Relaxed structures: Pm-3m TbZn(110) on P21/m MoTe2(001)

6 cells of TbZn(110) on 5 of MoTe2(001), with [1-11] along [100]; the film is strained by +3.1% and +0.7% in the plane and −1.2% along its normal. The learned potential PET-MAD placed the film on the substrate, for up to three pairs of terminations. DFT then relaxed up to 6 Å on each side of the interface, with the rest of the substrate held and the rest of the film rigid, and the same atoms of each slab alone.

The interface (20 Mo, 30 Tb, 40 Te and 30 Zn atoms), relaxed in r2SCAN+rVV10:
120
Lattice="0 6.3308 0 -17.4863 0 0 0 0 38.4" pbc="T T F"
Te -16.607 5.041 7.555
Te -13.11 5.041 7.555
Te -9.613 5.041 7.555
Te -6.115 5.041 7.555
Te -2.618 5.041 7.555
Te -14.861 1.897 8.125
Te -11.364 1.897 8.125
Te -7.867 1.897 8.125
Te -4.369 1.897 8.125
Te -0.872 1.897 8.125
Mo -14.86 4.376 9.505
Mo -11.363 4.376 9.505
Mo -7.865 4.376 9.505
Mo -4.368 4.376 9.505
Mo -0.871 4.376 9.505
Mo -16.612 0.332 9.705
Mo -13.115 0.332 9.705
Mo -9.618 0.332 9.705
Mo -6.121 0.332 9.705
Mo -2.623 0.332 9.705
Te -16.611 2.803 11.054
Te -13.113 2.803 11.054
Te -9.616 2.803 11.054
Te -6.119 2.803 11.054
Te -2.622 2.803 11.054
Te -14.863 5.999 11.654
Te -11.366 5.999 11.654
Te -7.869 5.999 11.654
Te -4.372 5.999 11.654
Te -0.874 5.999 11.654
Te -11.329 3.382 14.546
Te -14.918 3.333 14.626
Te -4.398 3.333 14.868
Te -0.936 3.289 14.855
Te -7.803 3.413 14.874
Te -16.692 0.067 15.197
Te -9.54 0.181 15.187
Te -13.127 0.262 15.178
Te -6.112 0.177 15.396
Te -2.665 0.226 15.52
Mo -13.094 4.055 16.481
Mo -9.772 4.051 16.622
Mo -15.081 1.65 16.713
Mo -11.197 1.738 16.651
Mo -16.559 3.951 16.697
Mo -2.674 4.042 16.815
Mo -0.647 1.625 16.927
Mo -7.901 1.743 16.946
Mo -6.034 4.053 16.857
Mo -4.576 1.728 17.003
Te -14.8 5.562 18.094
Te -11.405 5.657 18.092
Te -8.004 5.617 18.296
Te -13.136 2.308 18.428
Te -0.769 5.476 18.362
Te -4.391 5.593 18.453
Te -2.546 2.295 18.75
Te -9.769 2.485 18.812
Te -16.45 2.328 18.948
Te -6.255 2.417 18.998
Tb -9.868 0.053 20.876
Tb -15.738 4.655 20.913
Tb -0.882 0.777 20.994
Tb -6.624 4.838 20.991
Zn -1.325 3.986 21.205
Zn -3.642 5.502 21.207
Zn -12.927 6.037 21.248
Zn -15.265 1.404 21.342
Tb -4.085 2.32 21.274
Tb -12.473 2.848 21.262
Zn -9.442 3.311 21.398
Zn -7.191 1.599 21.495
Zn -10.984 1.502 23.455
Zn -16.997 5.906 23.517
Zn -8.3 5.926 23.522
Zn -2.41 1.622 23.646
Zn -5.347 3.678 23.593
Zn -14.168 3.767 23.56
Tb -5.376 0.465 23.722
Tb -14.06 0.56 23.697
Tb -17.048 2.741 23.657
Tb -11.179 4.742 23.7
Tb -2.435 4.824 23.653
Tb -8.209 2.78 23.791
Tb -9.709 0.561 26.102
Tb -0.966 0.561 26.102
Zn -15.538 1.616 26.102
Zn -6.795 1.616 26.102
Tb -12.623 2.671 26.102
Tb -3.88 2.671 26.102
Zn -9.709 3.726 26.102
Zn -0.966 3.726 26.102
Tb -15.538 4.781 26.102
Tb -6.795 4.781 26.102
Zn -12.623 5.836 26.102
Zn -3.88 5.836 26.102
Tb -14.078 0.559 28.568
Tb -5.335 0.559 28.568
Zn -11.163 1.618 28.608
Zn -2.42 1.618 28.608
Tb -16.993 2.669 28.568
Tb -8.25 2.669 28.568
Zn -14.077 3.728 28.608
Zn -5.334 3.728 28.608
Tb -11.164 4.78 28.568
Tb -2.421 4.78 28.568
Zn -16.991 5.838 28.608
Zn -8.248 5.838 28.608
Tb -9.709 0.562 31.014
Tb -0.966 0.562 31.014
Zn -15.538 1.616 30.996
Zn -6.795 1.616 30.996
Tb -12.623 2.672 31.014
Tb -3.88 2.672 31.014
Zn -9.709 3.726 30.996
Zn -0.966 3.726 30.996
Tb -15.538 4.783 31.014
Tb -6.794 4.783 31.014
Zn -12.624 5.836 30.996
Zn -3.88 5.836 30.996

The strained slab of Pm-3m TbZn(110) alone (30 Tb and 30 Zn atoms), relaxed in r2SCAN+rVV10:
60
Lattice="0 6.3308 0 -17.4863 0 0 0 0 23.04" pbc="T T F"
Tb -9.712 0.586 6.653
Tb -0.964 0.59 6.653
Zn -15.531 1.636 6.68
Zn -6.801 1.649 6.68
Tb -12.621 2.701 6.653
Tb -3.883 2.693 6.653
Zn -9.702 3.748 6.68
Zn -0.972 3.757 6.68
Tb -15.541 4.804 6.653
Tb -6.792 4.813 6.652
Zn -12.63 5.869 6.68
Zn -3.874 5.858 6.681
Zn -11.166 1.643 9.02
Zn -2.422 1.643 9.019
Zn -14.08 3.753 9.02
Zn -5.337 3.754 9.018
Zn -16.995 5.863 9.019
Zn -8.252 5.864 9.019
Tb -14.08 0.586 9.072
Tb -5.337 0.586 9.068
Tb -16.994 2.696 9.067
Tb -8.251 2.697 9.071
Tb -11.165 4.806 9.067
Tb -2.422 4.806 9.07
Tb -9.712 0.585 11.523
Tb -0.969 0.585 11.523
Zn -15.54 1.64 11.523
Zn -6.797 1.64 11.523
Tb -12.626 2.695 11.523
Tb -3.883 2.695 11.523
Zn -9.712 3.75 11.523
Zn -0.969 3.75 11.523
Tb -15.54 4.805 11.523
Tb -6.797 4.805 11.523
Zn -12.626 5.86 11.523
Zn -3.883 5.86 11.523
Tb -14.081 0.583 13.989
Tb -5.338 0.583 13.989
Zn -11.165 1.642 14.028
Zn -2.422 1.642 14.028
Tb -16.996 2.693 13.989
Tb -8.252 2.693 13.989
Zn -14.08 3.752 14.028
Zn -5.337 3.752 14.028
Tb -11.167 4.804 13.989
Tb -2.424 4.804 13.989
Zn -16.994 5.862 14.028
Zn -8.251 5.862 14.028
Tb -9.711 0.586 16.434
Tb -0.968 0.586 16.434
Zn -15.541 1.639 16.417
Zn -6.797 1.639 16.417
Tb -12.626 2.696 16.434
Tb -3.883 2.696 16.434
Zn -9.712 3.75 16.417
Zn -0.969 3.75 16.417
Tb -15.54 4.807 16.434
Tb -6.797 4.807 16.434
Zn -12.626 5.86 16.417
Zn -3.883 5.86 16.417

The interface (20 Mo, 30 Tb, 40 Te and 30 Zn atoms), relaxed in r2SCAN+rVV10:
120
Lattice="0 6.3308 0 -17.4863 0 0 0 0 38.4" pbc="T T F"
Te -14.863 3.628 7.552
Te -11.366 3.628 7.552
Te -7.869 3.628 7.552
Te -4.371 3.628 7.552
Te -0.874 3.628 7.552
Te -16.612 0.441 8.124
Te -13.115 0.441 8.124
Te -9.618 0.441 8.124
Te -6.12 0.441 8.124
Te -2.623 0.441 8.124
Mo -16.611 4.297 9.501
Mo -13.113 4.297 9.501
Mo -9.616 4.297 9.501
Mo -6.119 4.297 9.501
Mo -2.622 4.297 9.501
Mo -14.866 2.01 9.704
Mo -11.368 2.01 9.704
Mo -7.871 2.01 9.704
Mo -4.374 2.01 9.704
Mo -0.877 2.01 9.704
Te -14.87 5.863 11.051
Te -11.373 5.863 11.051
Te -7.876 5.863 11.051
Te -4.378 5.863 11.051
Te -0.881 5.863 11.051
Te -16.612 2.672 11.653
Te -13.115 2.672 11.653
Te -9.617 2.672 11.653
Te -6.12 2.672 11.653
Te -2.623 2.672 11.653
Te -6.157 5.279 14.54
Te -2.568 5.328 14.622
Te -9.685 5.249 14.864
Te -13.088 5.328 14.866
Te -16.551 5.369 14.855
Te -7.948 2.148 15.179
Te -4.359 2.067 15.173
Te -0.795 2.261 15.196
Te -11.375 2.153 15.39
Te -14.821 2.102 15.519
Mo -4.393 4.605 16.476
Mo -6.291 0.592 16.646
Mo -7.721 4.609 16.614
Mo -2.408 0.678 16.711
Mo -0.932 4.708 16.696
Mo -14.81 4.617 16.813
Mo -9.588 0.586 16.939
Mo -16.84 0.704 16.926
Mo -11.447 4.609 16.851
Mo -12.907 0.601 17.001
Te -6.083 3.005 18.081
Te -2.689 3.098 18.092
Te -9.483 3.042 18.288
Te -4.354 0.021 18.425
Te -16.718 3.183 18.36
Te -13.091 3.067 18.451
Te -14.938 0.034 18.747
Te -7.72 6.175 18.805
Te -1.038 0.001 18.945
Te -11.228 6.243 18.996
Tb -7.607 2.288 20.859
Tb -1.739 4 20.906
Tb -16.6 1.544 20.989
Tb -10.857 3.814 20.985
Zn -4.548 2.616 21.247
Zn -13.836 3.149 21.206
Zn -16.154 4.67 21.204
Zn -2.212 0.924 21.34
Tb -5.002 5.802 21.262
Tb -13.396 6.327 21.27
Zn -8.032 5.361 21.393
Zn -10.278 0.73 21.499
Zn -6.546 0.807 23.427
Zn -9.174 2.665 23.507
Zn -0.515 2.732 23.509
Zn -15.072 0.662 23.642
Tb -15.069 3.788 23.649
Zn -3.315 4.843 23.552
Zn -12.171 4.948 23.591
Tb -3.445 1.721 23.697
Tb -12.107 1.843 23.718
Tb -6.307 3.898 23.693
Tb -0.438 5.899 23.652
Tb -9.301 5.81 23.785
Zn -10.697 0.68 26.098
Zn -1.954 0.68 26.098
Tb -16.526 1.736 26.098
Tb -7.783 1.736 26.098
Zn -13.612 2.791 26.098
Zn -4.868 2.791 26.098
Tb -10.697 3.846 26.098
Tb -1.954 3.846 26.098
Zn -16.526 4.901 26.098
Zn -7.783 4.901 26.098
Tb -13.612 5.956 26.098
Tb -4.868 5.956 26.098
Zn -15.065 0.682 28.603
Zn -6.322 0.682 28.603
Tb -12.152 1.734 28.563
Tb -3.409 1.734 28.563
Zn -9.237 2.793 28.603
Zn -0.494 2.793 28.603
Tb -15.067 3.844 28.563
Tb -6.324 3.844 28.563
Zn -12.151 4.903 28.603
Zn -3.408 4.903 28.603
Tb -9.238 5.954 28.563
Tb -0.495 5.954 28.563
Zn -10.698 0.68 30.992
Zn -1.954 0.68 30.992
Tb -16.526 1.737 31.009
Tb -7.783 1.737 31.009
Zn -13.612 2.791 30.992
Zn -4.869 2.791 30.992
Tb -10.697 3.847 31.009
Tb -1.954 3.847 31.009
Zn -16.526 4.901 30.992
Zn -7.783 4.901 30.992
Tb -13.611 5.957 31.009
Tb -4.868 5.957 31.009
